Relaxed crystal structures

Ba3Cd2As4 (C2/m), relaxed in r2SCAN+rVV10:
{"group": "C2/m", "cell": {"a": 17.073, "b": 4.598, "c": 7.294, "beta": 112.2}, "sites": [["Ba", "2a", 0, 0, 0], ["Ba", "4i", 0.8576, 0, 0.4222], ["Cd", "4i", 0.3312, 0, 0.0292], ["As", "4i", 0.2073, 0, 0.191], ["As", "4i", 0.4944, 0, 0.3255]]}

Ba2SrCd2As4 (C2/m), relaxed in r2SCAN+rVV10:
{"group": "C2/m", "cell": {"a": 16.689, "b": 4.628, "c": 7.084, "beta": 111.17}, "sites": [["Sr", "2a", 0, 0, 0], ["Ba", "4i", 0.8573, 0, 0.4165], ["Cd", "4i", 0.3341, 0, 0.0263], ["As", "4i", 0.2038, 0, 0.1887], ["As", "4i", 0.4975, 0, 0.3211]]}

Ba2MgCd2As4 (C2/m), relaxed in r2SCAN+rVV10:
{"group": "C2/m", "cell": {"a": 15.724, "b": 4.673, "c": 7.016, "beta": 110.89}, "sites": [["Mg", "2a", 0, 0, 0], ["Ba", "4i", 0.8589, 0, 0.4144], ["Cd", "4i", 0.3357, 0, 0.0269], ["As", "4i", 0.1885, 0, 0.1756], ["As", "4i", 0.501, 0, 0.3195]]}

Ba2Cd2SbAs2 (C2/m), relaxed in r2SCAN+rVV10:
{"group": "C2/m", "cell": {"a": 17.476, "b": 4.656, "c": 12.996, "beta": 126.52}, "sites": [["Ba", "4i", 0.1072, 0, 0.4518], ["Ba", "4i", 0.2284, 0, 0.8198], ["Cd", "4i", 0.0939, 0, 0.1625], ["Cd", "4i", 0.4622, 0, 0.1966], ["Sb", "4i", 0.1155, 0, 0.9602], ["As", "4i", 0.3462, 0, 0.6935], ["As", "4i", 0.4288, 0, 0.386]]}

Ba4CdZnAs4 (I222), relaxed in r2SCAN+rVV10:
{"group": "I222", "cell": {"a": 13.493, "b": 6.947, "c": 6.681}, "sites": [["Cd", "2a", 0, 0, 0], ["Zn", "2c", 0, 0, 0.5], ["As", "8k", 0.1104, 0.2081, 0.2625], ["Ba", "8k", 0.3601, 0.1922, 0.246]]}

Ba4Cd2SbAs3 (Cm), relaxed in r2SCAN+rVV10:
{"group": "Cm", "cell": {"a": 17.856, "b": 4.678, "c": 8.03, "beta": 90.22}, "sites": [["Ba", "2a", 0.2959, 0, 0.458], ["Ba", "2a", 0.6948, 0, 0.979], ["Ba", "2a", 0.4675, 0, 0.151], ["Ba", "2a", 0.5363, 0, 0.645], ["Cd", "2a", 0.0942, 0, 0.2974], ["Cd", "2a", 0.9085, 0, 0.7916], ["As", "2a", 0.0587, 0, 0.9453], ["As", "2a", 0.9415, 0, 0.4447], ["Sb", "2a", 0.326, 0, 0.879], ["As", "2a", 0.6691, 0, 0.3767]]}

Ba4HgCdAs4 (Cm), relaxed in r2SCAN:
{"group": "Cm", "cell": {"a": 17.562, "b": 4.615, "c": 8.116, "beta": 89.79}, "sites": [["Ba", "2a", 0.2959, 0, 0.47], ["Ba", "2a", 0.7042, 0, 0.9715], ["Ba", "2a", 0.4627, 0, 0.1277], ["Ba", "2a", 0.536, 0, 0.634], ["Cd", "2a", 0.0951, 0, 0.2814], ["Hg", "2a", 0.9023, 0, 0.7748], ["As", "2a", 0.0633, 0, 0.9344], ["As", "2a", 0.9399, 0, 0.4269], ["As", "2a", 0.3281, 0, 0.8629], ["As", "2a", 0.671, 0, 0.3645]]}

Sr2Cd2SbAs2 (C2/m), relaxed in r2SCAN+rVV10:
{"group": "C2/m", "cell": {"a": 16.675, "b": 4.538, "c": 12.598, "beta": 125.65}, "sites": [["Sr", "4i", 0.1146, 0, 0.4524], ["Sr", "4i", 0.24, 0, 0.8437], ["Cd", "4i", 0.0914, 0, 0.1566], ["Cd", "4i", 0.4577, 0, 0.1815], ["As", "4i", 0.1208, 0, 0.9678], ["As", "4i", 0.343, 0, 0.6932], ["Sb", "4i", 0.4125, 0, 0.3717]]}

MgCd2As2 (P-3m1), relaxed in r2SCAN:
{"group": "P-3m1", "cell": {"a": 4.3, "c": 6.963}, "sites": [["Mg", "1a", 0, 0, 0], ["Cd", "2d", "1/3", "2/3", 0.6292], ["As", "2d", "1/3", "2/3", 0.2156]]}
